Relaxed surfaces of Fe2GeO5 (Ima2)

Miller indices refer to the conventional cell with roughly a = 31.8 Å, b = 6.0 Å, c = 5.2 Å. A slab's termination, or an adsorbate's site, needn't be the most stable one. Unless it was free, the lattice is the bulk crystal's, which may come from another functional.

A (100) slab (8 Fe, 4 Ge and 20 O atoms), relaxed in r2SCAN:
32
Lattice="5.18 0 0 0 6.0644 0 0 0 29.8152" pbc="T T F"
O 0.093 1.538 7.769
Fe 4.135 0.796 9.022
Fe 1.203 2.281 9.032
O 3.054 2.331 9.431
O 3.151 5.389 9.642
O 0.543 3.898 9.689
O 0.478 0.893 10.192
Fe 3.921 3.75 10.317
Fe 1.414 5.411 10.492
O 4.044 3.513 12.091
O 1.603 5.342 12.265
O 1.078 2.061 13.054
O 3.672 0.898 13.174
Ge 4.563 2.405 13.327
Ge 1.966 0.575 13.364
O 1.441 0.024 14.914
O 4.19 3.024 14.907
Ge 1.968 5.497 16.449
Ge 4.565 3.658 16.481
O 3.675 5.167 16.624
O 1.082 4.008 16.741
O 1.613 0.715 17.567
O 4.052 2.557 17.726
Fe 1.418 0.633 19.338
Fe 3.924 2.299 19.496
O 0.481 5.15 19.628
O 0.544 2.148 20.133
O 3.158 0.66 20.179
O 3.057 3.715 20.389
Fe 1.206 3.763 20.79
Fe 4.138 5.249 20.8
O 0.097 4.509 22.053

A (100) slab (8 Fe, 4 Ge and 20 O atoms), relaxed in r2SCAN with the first 14 atoms held:
32
Lattice="5.18 0 0 0 6.0644 0 0 0 29.3688" pbc="T T F"
O 1.111 0 12.185
O 3.701 3.032 12.185
Ge 1.611 0.628 13.721
Ge 4.201 2.404 13.721
O 3.332 0.886 13.898
O 0.742 2.147 13.898
O 3.723 3.479 14.993
O 1.133 5.618 14.993
Fe 4.105 3.66 16.735
Fe 1.515 5.437 16.735
O 0.735 3.786 17.301
O 3.325 5.31 17.301
O 0.757 0.753 17.747
O 3.347 2.279 17.747
O 3.383 0.601 7.5
O 0.793 2.431 7.5
Fe 4.862 1.238 8.308
Fe 2.272 1.794 8.308
O 1.113 0.584 9.445
O 3.703 2.448 9.445
O 0.691 3.943 10.429
O 3.281 5.153 10.429
Ge 4.157 3.643 10.624
Ge 1.567 5.453 10.624
Fe 4.123 0.61 18.282
Fe 1.533 2.422 18.282
O 3.97 0.64 20.076
O 1.38 2.392 20.076
Fe 2.634 1.4 21.236
Fe 0.044 1.632 21.236
O 1.252 0.546 22.029
O 3.842 2.486 22.029

A (101) slab (24 Fe, 12 Ge and 60 O atoms), relaxed in r2SCAN with the first 43 atoms held:
96
Lattice="6.0644 0 0 -3.0322 15.8877 0 0 0 29.3227" pbc="T T F"
O -0.753 9.855 11.36
O 2.278 10.299 11.411
Fe 3.646 5.776 11.467
O 3.407 7.524 11.508
Fe 3.646 9.191 12.031
O -2.147 13.654 11.973
O 0.447 12.511 12.181
Fe 0.627 10.729 12.274
O 5.179 1.147 12.532
O 0 15.284 12.616
Ge -0.628 13.688 12.86
O 2.586 2.163 13.096
O 0.754 4.505 13.079
O 3.785 4.942 13.174
Ge 3.661 0.83 13.36
Fe 2.405 3.82 13.757
O 3.785 9.433 13.916
Fe -0.613 5.354 14.022
O 0.754 9.877 13.967
O -0.375 7.101 14.064
O -0.886 13.232 14.529
Fe -0.613 8.769 14.587
O 2.586 12.088 14.736
Fe 2.405 10.307 14.829
O 3.918 0.725 15.087
O 3.032 14.862 15.172
Ge -2.404 13.266 15.415
O 2.278 4.083 15.634
O 0.447 1.741 15.652
O -0.753 4.519 15.729
Ge 5.436 0.408 15.916
Fe 0.627 3.398 16.313
O -0.753 9.01 16.471
O 2.278 9.454 16.522
Fe 3.646 4.932 16.578
O 3.407 6.679 16.619
Fe 3.646 8.347 17.142
O -2.147 12.81 17.084
O 0.447 11.666 17.291
Fe 0.627 9.885 17.384
O 5.179 0.302 17.643
O 0 14.44 17.727
Ge -0.628 12.843 17.971
O -0.452 13.399 7.085
O 4.067 0.043 7.872
O 2.945 3.084 7.913
Ge -0.411 14.913 7.955
O 1.634 0.485 8.126
O 0.814 5.425 8.289
O 3.828 5.949 8.364
Ge 3.106 1.49 8.5
Fe -0.685 12.198 8.496
Fe 2.48 4.747 8.637
Fe -0.614 6.206 8.877
O -0.389 7.963 8.903
O -1.993 10.833 8.885
O 0.678 10.932 8.968
Fe -0.621 9.603 9.468
O -0.925 13.936 9.488
O 2.472 13.058 9.635
Fe 2.394 11.246 9.719
O 3.669 1.547 10.172
O 2.98 15.766 10.157
O 0.273 2.65 10.422
Ge -2.507 14.188 10.377
O 2.342 4.809 10.571
O -0.723 5.446 10.643
Ge 5.298 1.326 10.802
Fe 0.632 4.268 11.171
O 0.769 3.645 18.191
O 3.774 4.078 18.296
O 2.579 1.239 18.402
Ge 0.678 15.813 18.527
Fe 2.404 2.952 18.883
O 3.808 8.645 19.002
Fe -0.608 4.516 19.105
O -0.433 6.259 19.138
O 0.77 9.039 19.068
O 3.038 14.159 19.204
O -0.979 12.384 19.641
Fe -0.59 7.948 19.73
Fe 2.41 9.409 20.021
O 2.534 11.229 20.125
Ge 3.422 12.69 20.167
O 1.043 15.695 20.254
Ge 2.666 15.112 20.667
O 2.275 3.21 20.796
O 5.303 3.613 20.834
Fe 0.599 2.373 21.088
O 0.504 0.59 21.268
O 2.367 8.385 21.51
Fe 3.664 4.075 21.607
O -0.859 7.891 21.555
O 3.039 13.657 21.65
Fe 3.618 7.347 22.142
O 3.415 5.591 22.435

A (301) slab (24 Fe, 12 Ge and 60 O atoms, net moment 0.1 μB), relaxed in r2SCAN with the first 36 atoms held:
96
Lattice="6.0644 0 0 -3.0322 17.4953 0 0 0 27.6955" pbc="T T F"
O 3.032 2.957 11.281
Fe 0.627 8.005 11.343
Fe -0.613 13.646 11.262
O 5.179 4.656 11.711
Fe 2.405 15.046 11.943
Fe 3.646 9.395 12.045
Ge 3.661 4.111 12.411
O 2.586 16.777 12.374
O 2.147 0.436 12.51
O 2.586 5.463 12.548
O 3.407 11.054 12.595
O -0.753 13.326 13.134
O 0.754 7.708 13.215
O 2.278 13.736 13.313
Ge 0.628 0.209 13.368
O 3.785 8.098 13.433
O 0 1.807 13.601
Fe 3.646 12.496 13.582
Fe 2.405 6.855 13.664
O 3.918 3.506 14.032
Fe 0.627 13.896 14.263
Fe -0.613 8.244 14.366
Ge 5.436 2.961 14.732
O 0.447 15.627 14.695
O -2.147 16.781 14.831
O 0.447 4.313 14.868
O -0.375 9.903 14.915
O 2.278 6.557 15.536
O 3.785 12.176 15.455
O 0.754 12.586 15.633
Ge -0.628 16.554 15.688
O -0.753 6.948 15.754
O 3.032 0.657 15.922
Fe -0.613 11.346 15.903
Fe 0.627 5.704 15.984
O 5.179 2.355 16.352
O -0.08 1.756 7.825
O 1.682 4.685 7.933
O 2.152 7.609 8.16
Ge 0.915 3.064 8.48
O 2.503 13.397 8.529
O 0.832 10.311 8.711
O -0.887 15.329 8.689
Ge 2.099 6.042 8.912
Fe 2.312 9.213 9.006
Fe 3.473 14.883 8.98
O 2.285 16.306 8.958
O 2.297 2.294 9.112
O -0.562 3.906 9.056
O 3.515 10.65 9.213
Fe 1.832 11.96 9.249
Fe 5.361 0.775 9.287
Fe 0.494 16.07 9.556
O 3.675 6.047 9.738
Fe -0.741 10.634 9.71
O 3.55 0.353 10.137
Ge -0.868 5.223 10.082
O 0.591 6.386 10.084
O 0.1 12.201 10.309
O 0.482 1.197 10.59
Ge 2.243 1.416 10.852
O 2.248 8.807 10.916
O -2.315 14.319 10.877
O -0.761 9.201 11.034
O 0.729 14.876 11.061
Fe 2.401 12.675 16.605
Fe 3.64 7.057 16.724
Ge 3.563 1.965 16.934
O 2.535 3.331 16.984
O 3.447 8.771 17.12
O 2.567 14.428 17.178
O -0.858 15.662 17.267
O -0.829 11.094 17.747
O 0.668 5.422 17.852
O 2.222 11.405 17.945
O 2.872 17.183 17.923
Ge -2.568 15.579 18.009
O 3.664 5.824 18.159
Fe 3.579 10.141 18.242
Fe 2.303 4.523 18.381
O 3.624 1.297 18.559
Fe 0.548 11.593 18.92
Ge -0.083 15.063 19.039
Fe -0.716 5.721 19.111
O 0.479 13.475 19.065
Ge 4.841 0.271 19.226
O -1.774 15.184 19.542
O 1.03 16.215 19.695
O 1.865 3.588 19.909
O 5.158 4.175 20.02
O -0.349 7.261 19.976
O 3.863 9.63 19.973
O 0.556 10.305 20.151
Fe 0.259 2.887 20.281
Fe -0.582 8.958 20.316
O 5.763 1.103 20.401

A (110) slab (16 Fe, 8 Ge and 40 O atoms), relaxed in r2SCAN with the first 23 atoms held:
64
Lattice="5.18 0 0 2.59 15.9658 0 0 0 25.9779" pbc="T T F"
Ge 4.201 3.116 10.85
Fe 4.105 6.314 11.511
O 5.915 6.893 11.528
O 3.723 4.569 11.664
O 3.701 1.728 11.759
O 6.313 14.852 11.854
O 3.325 12.528 11.99
Fe 6.695 13.107 12.007
Ge 4.201 0.339 12.668
O 0.742 0.214 12.954
O 3.325 7.182 13.024
Fe 1.515 6.652 13.256
Fe 4.117 11.814 13.521
O 3.873 10.07 13.616
O 5.937 12.376 13.554
O 1.133 4.975 13.764
O 3.332 0.453 14.192
Fe 4.117 8.416 14.178
Ge 1.611 0.677 14.411
O 5.937 7.907 14.419
O 1.111 2.303 14.736
Ge 1.611 3.93 15.061
O 3.347 12.666 15.053
O 3.169 5.635 7.237
Fe 1.533 5.093 7.538
O 3.897 8.516 7.497
O 1.102 3.359 7.736
O 5.904 11.128 7.761
O 6.236 15.395 8.099
Fe 4.02 6.891 8.179
Fe 4.656 9.897 8.294
O 5.846 6.392 8.546
Ge 4.797 15.385 8.863
O 1.244 0.831 9.237
Ge 1.614 2.529 9.177
O 3.3 2.986 9.35
Fe 6.84 10.945 9.306
O 3.517 10.99 9.401
O 3.863 14.078 9.479
O 6.059 9.204 9.569
Fe 1.435 7.5 9.915
O 3.269 7.027 9.981
Fe 4.183 12.489 10.276
O 0.733 3.223 10.539
O 6.019 12.1 10.551
Fe 6.718 12.225 15.286
O 3.323 4.041 15.393
O 3.598 15.571 15.674
O 3.33 8.343 15.912
Fe 1.491 8.863 15.95
O 6.362 10.606 15.881
Fe 4.261 13.813 16.23
O 6.104 13.758 16.152
O 0.722 4.373 16.52
Ge 4.189 4.374 16.891
Fe 7.239 15.105 16.923
Fe 4.229 7.592 17.339
O 5.891 8.129 17.395
O 3.708 5.904 17.532
O 3.825 0.571 17.651
O 3.244 13.951 17.72
O 3.785 3.246 18.15
Ge 4.572 1.776 18.649
O 0.607 1.608 19.718
